Relaxed surfaces of ZrGeSi (Cmcm)

Miller indices refer to the conventional cell with roughly a = 3.7 Å, b = 14.8 Å, c = 3.7 Å. A slab's termination, or an adsorbate's site, needn't be the most stable one. Unless it was free, the lattice is the bulk crystal's, which may come from another functional.

A (021) slab (6 Ge, 6 Si and 6 Zr atoms), relaxed in RPBE:
18
Lattice="3.8069 0 0 1.9035 8.4261 0 0 0 24.1168" pbc="T T F"
Si 3.807 5.887 7.594
Ge 3.807 2.057 7.67
Zr 1.904 7.667 8.59
Zr 1.903 4.19 8.864
Ge 1.903 1.334 9.338
Si 3.807 6.141 9.929
Si 3.807 3.903 10.851
Ge 3.807 0.423 11.214
Zr 1.903 6.02 11.913
Zr 1.903 2.421 12.203
Ge 3.807 8.019 12.903
Si 3.807 4.539 13.266
Si 3.806 2.3 14.187
Ge 1.904 7.108 14.779
Zr 1.903 4.251 15.253
Zr 1.903 0.774 15.527
Ge 3.807 6.384 16.447
Si 3.806 2.554 16.523

A (021) slab with H added as an adsorbate (12 Ge, 1 H, 12 Si and 12 Zr atoms), relaxed in RPBE with the first 22 atoms held:
37
Lattice="7.6138 0 0 1.9035 8.4261 0 0 0 24.1168" pbc="T T F"
Si 3.807 5.887 6.344
Si 7.614 5.887 6.344
Ge 3.807 2.057 6.42
Ge 7.613 2.057 6.42
Zr 1.904 7.667 7.34
Zr 5.711 7.667 7.34
Zr 1.903 4.19 7.614
Zr 5.71 4.19 7.614
Ge 1.903 1.334 8.088
Ge 5.71 1.334 8.088
Si 3.807 6.141 8.679
Si 7.614 6.141 8.679
Si 3.807 3.903 9.601
Si 7.614 3.903 9.601
Ge 3.807 0.423 9.964
Ge 7.614 0.423 9.964
Zr 1.903 6.02 10.663
Zr 5.71 6.02 10.663
Zr 1.903 2.421 10.953
Zr 5.71 2.421 10.953
Ge 3.807 8.019 11.653
Ge 7.613 8.019 11.653
Si 3.805 4.504 12.007
Si 7.612 4.501 12.006
Si 3.807 2.282 12.938
Si 7.612 2.27 12.938
Ge 1.871 7.109 13.48
Ge 5.733 7.113 13.484
Zr 1.886 4.242 14.021
Zr 5.719 4.24 14.018
Zr 1.901 0.765 14.255
Zr 5.716 0.766 14.266
Ge 3.806 6.209 15.016
Ge 7.618 6.368 15.189
Si 3.801 2.522 15.279
Si 7.618 2.552 15.277
H 3.801 7.553 15.951

A (021) slab with H added as an adsorbate (12 Ge, 1 H, 12 Si and 12 Zr atoms), relaxed in RPBE with the first 22 atoms held:
37
Lattice="7.6138 0 0 1.9035 8.4261 0 0 0 24.1168" pbc="T T F"
Si 3.807 5.887 6.344
Si 7.614 5.887 6.344
Ge 3.807 2.057 6.42
Ge 7.613 2.057 6.42
Zr 1.904 7.667 7.34
Zr 5.711 7.667 7.34
Zr 1.903 4.19 7.614
Zr 5.71 4.19 7.614
Ge 1.903 1.334 8.088
Ge 5.71 1.334 8.088
Si 3.807 6.141 8.679
Si 7.614 6.141 8.679
Si 3.807 3.903 9.601
Si 7.614 3.903 9.601
Ge 3.807 0.423 9.964
Ge 7.614 0.423 9.964
Zr 1.903 6.02 10.663
Zr 5.71 6.02 10.663
Zr 1.903 2.421 10.953
Zr 5.71 2.421 10.953
Ge 3.807 8.019 11.653
Ge 7.613 8.019 11.653
Si 3.805 4.549 12.015
Si 7.612 4.53 12.024
Si 3.801 2.316 12.935
Si 7.618 2.284 12.945
Ge 1.897 7.095 13.519
Ge 5.711 7.07 13.523
Zr 1.894 4.248 14.023
Zr 5.705 4.239 14.017
Zr 1.943 0.756 14.242
Zr 5.677 0.781 14.227
Ge 3.811 6.372 15.19
Ge 7.618 6.474 15.229
Si 7.618 2.397 15.314
Si 3.801 2.565 15.279
H 7.637 4.018 15.402

A (021) slab with N added as an adsorbate (12 Ge, 1 N, 12 Si and 12 Zr atoms), relaxed in RPBE with the first 22 atoms held:
37
Lattice="7.6138 0 0 1.9035 8.4261 0 0 0 24.1168" pbc="T T F"
Si 3.807 5.887 6.344
Si 7.614 5.887 6.344
Ge 3.807 2.057 6.42
Ge 7.613 2.057 6.42
Zr 1.904 7.667 7.34
Zr 5.711 7.667 7.34
Zr 1.903 4.19 7.614
Zr 5.71 4.19 7.614
Ge 1.903 1.334 8.088
Ge 5.71 1.334 8.088
Si 3.807 6.141 8.679
Si 7.614 6.141 8.679
Si 3.807 3.903 9.601
Si 7.614 3.903 9.601
Ge 3.807 0.423 9.964
Ge 7.614 0.423 9.964
Zr 1.903 6.02 10.663
Zr 5.71 6.02 10.663
Zr 1.903 2.421 10.953
Zr 5.71 2.421 10.953
Ge 3.807 8.019 11.653
Ge 7.613 8.019 11.653
Si 3.829 4.526 11.997
Si 7.59 4.526 11.999
Si 3.84 2.287 12.952
Si 7.578 2.294 12.952
Ge 1.879 7.12 13.5
Ge 5.715 7.104 13.52
Zr 1.905 4.277 13.95
Zr 5.709 4.29 14.032
Zr 1.891 0.729 14.248
Zr 5.721 0.769 14.321
Ge 3.805 6.383 15.172
Ge 7.596 6.401 15.199
Si 3.705 2.539 15.389
Si 7.71 2.549 15.395
N 1.9 2.665 15.541

A (021) slab with N added as an adsorbate (12 Ge, 1 N, 12 Si and 12 Zr atoms), relaxed in RPBE with the first 22 atoms held:
37
Lattice="7.6138 0 0 1.9035 8.4261 0 0 0 24.1168" pbc="T T F"
Si 3.807 5.887 6.344
Si 7.614 5.887 6.344
Ge 3.807 2.057 6.42
Ge 7.613 2.057 6.42
Zr 1.904 7.667 7.34
Zr 5.711 7.667 7.34
Zr 1.903 4.19 7.614
Zr 5.71 4.19 7.614
Ge 1.903 1.334 8.088
Ge 5.71 1.334 8.088
Si 3.807 6.141 8.679
Si 7.614 6.141 8.679
Si 3.807 3.903 9.601
Si 7.614 3.903 9.601
Ge 3.807 0.423 9.964
Ge 7.614 0.423 9.964
Zr 1.903 6.02 10.663
Zr 5.71 6.02 10.663
Zr 1.903 2.421 10.953
Zr 5.71 2.421 10.953
Ge 3.807 8.019 11.653
Ge 7.613 8.019 11.653
Si 3.8 4.534 12.012
Si 7.618 4.491 11.981
Si 7.611 2.237 12.981
Si 3.808 2.341 12.951
Ge 5.698 7.057 13.433
Ge 1.912 7.12 13.556
Zr 5.755 4.241 13.958
Zr 1.86 4.259 13.964
Zr 2.095 0.783 14.446
Zr 5.509 0.763 14.462
Ge 7.591 6.322 15.132
Ge 3.824 6.333 15.168
Si 7.61 2.523 15.311
Si 3.801 2.837 15.393
N 3.795 1.089 15.693
